Relaxed surfaces of CaAu2 (Imma)

Miller indices refer to the conventional cell with roughly a = 4.6 Å, b = 7.1 Å, c = 8.0 Å. A slab's termination, or an adsorbate's site, needn't be the most stable one. Unless it was free, the lattice is the bulk crystal's, which may come from another functional.

A (011) slab (12 Au and 6 Ca atoms), relaxed in PBEsol:
18
Lattice="4.599 0 0 2.2995 5.3563 0 0 0 29.6441" pbc="T T F"
Au 2.299 2.381 7.849
Ca 4.599 0.489 8.402
Au 4.599 3.621 8.496
Au 2.299 0.033 10.517
Ca 2.299 3.177 10.696
Au 4.599 1.095 11.514
Au 4.599 3.482 12.798
Ca 2.299 1.402 13.721
Au 2.299 4.571 13.733
Au 4.599 0.786 15.912
Ca 4.599 3.955 15.923
Au 2.299 1.874 16.847
Au 2.299 4.262 18.13
Ca 4.599 2.18 18.949
Au 4.599 5.323 19.127
Au 2.299 1.735 21.148
Ca 2.299 4.867 21.242
Au 4.599 2.976 21.795

A (011) slab (12 Au and 6 Ca atoms), relaxed in PBEsol:
18
Lattice="4.599 0 0 2.2995 5.3563 0 0 0 28.7498" pbc="T T F"
Ca 4.599 2.532 7.67
Au 2.299 4.533 7.656
Au 2.299 0.393 8.258
Au 2.299 2.594 9.773
Ca 4.599 0.534 10.58
Au 4.599 3.718 10.659
Au 2.299 0.019 12.78
Ca 2.299 3.164 12.844
Au 4.599 1.09 13.742
Au 4.599 3.469 15.007
Ca 2.299 1.396 15.906
Au 2.299 4.54 15.97
Au 4.599 0.841 18.091
Ca 4.599 4.025 18.17
Au 2.299 1.966 18.977
Au 2.299 4.167 20.492
Au 2.299 0.026 21.094
Ca 4.599 2.028 21.08

A (121) slab (20 Au and 10 Ca atoms), relaxed in PBEsol:
30
Lattice="5.8291 0 0 -1.9892 8.5043 0 0 0 26.8443" pbc="T T F"
Au 0.987 0.847 7.782
Au 3.068 5.026 8.1
Ca 0.06 6.532 8.16
Ca 3.684 2.006 8.303
Au 0.888 3.475 8.33
Au 2.977 7.646 8.692
Au 4.844 4.202 10.13
Au 1.158 8.317 10.557
Ca 0.382 1.371 10.698
Ca 1.866 5.211 10.898
Au -1.004 6.773 11.025
Au 3.314 2.384 11.434
Au 2.907 7.553 12.757
Au 1.378 3.109 13.193
Ca 4.412 4.709 13.314
Ca 1.979 0.011 13.53
Au 5.013 1.612 13.652
Au 1.494 5.672 14.087
Au 3.076 2.336 15.41
Au -0.424 6.452 15.819
Ca 2.536 8.014 15.946
Ca 0.179 3.35 16.146
Au 3.243 4.908 16.287
Au 1.547 0.519 16.714
Au 1.424 5.579 18.152
Au 5.502 1.246 18.514
Ca 2.706 2.715 18.541
Ca -1.488 6.693 18.684
Au 1.334 8.199 18.744
Au -0.426 3.874 19.062

A (112) slab (20 Au and 10 Ca atoms), relaxed in PBEsol:
30
Lattice="5.8291 0 0 -2.3756 8.022 0 0 0 27.7509" pbc="T T F"
Au -0.771 2.672 7.818
Au 1.003 4.77 7.799
Ca 1.223 7.876 8.044
Au 0.739 0.467 8.649
Ca 3.857 5.381 8.83
Au 2.508 2.541 8.855
Au 0.789 5.737 10.322
Ca -0.408 2.754 10.688
Au 2.735 7.584 10.744
Au 2.55 3.65 11.368
Ca 2.204 0.484 11.54
Au -1.387 5.527 11.887
Au 5.024 0.823 13.133
Ca 1.446 5.905 13.374
Au 1.102 2.73 13.466
Au -1.489 6.791 14.285
Ca 3.997 3.617 14.377
Au 2.794 0.676 14.617
Au 1.001 3.994 15.864
Ca -0.215 1.015 16.211
Au 2.893 5.872 16.383
Au 2.708 1.938 17.006
Ca 0.021 6.768 17.063
Au 4.654 3.785 17.429
Ca 1.585 4.14 18.921
Au 2.935 6.981 18.896
Au 1.25 1.033 19.102
Ca 4.219 1.646 19.707
Au 0.385 6.85 19.933
Au -1.389 4.752 19.952

A (031) slab (20 Au and 10 Ca atoms), relaxed in PBEsol:
30
Lattice="4.599 0 0 2.2995 12.6697 0 0 0 26.0593" pbc="T T F"
Au 2.3 6.994 7.932
Au 4.6 8.452 8.144
Ca 2.302 1.037 8.19
Ca 4.6 5.604 9.208
Au 4.599 10.885 9.288
Au 4.602 2.329 9.631
Au 2.3 12.287 9.614
Au 2.303 3.613 10.127
Ca 2.3 8.976 10.103
Au 2.299 6.029 11.325
Ca 2.3 0.79 11.499
Au 4.599 7.361 11.903
Au 4.598 10.052 12.055
Ca 4.601 4.08 12.379
Au 2.299 11.476 12.404
Au 4.6 1.194 13.656
Ca 2.298 8.59 13.681
Au 2.3 2.618 14.004
Au 2.3 5.309 14.156
Ca 4.599 11.88 14.56
Au 4.599 6.64 14.734
Au 4.596 9.057 15.932
Ca 4.599 3.694 15.956
Au 4.598 0.383 16.445
Au 2.296 10.34 16.428
Au 2.299 1.785 16.771
Ca 2.298 7.066 16.852
Au 2.299 4.218 17.915
Ca 4.596 11.633 17.869
Au 4.599 5.675 18.128
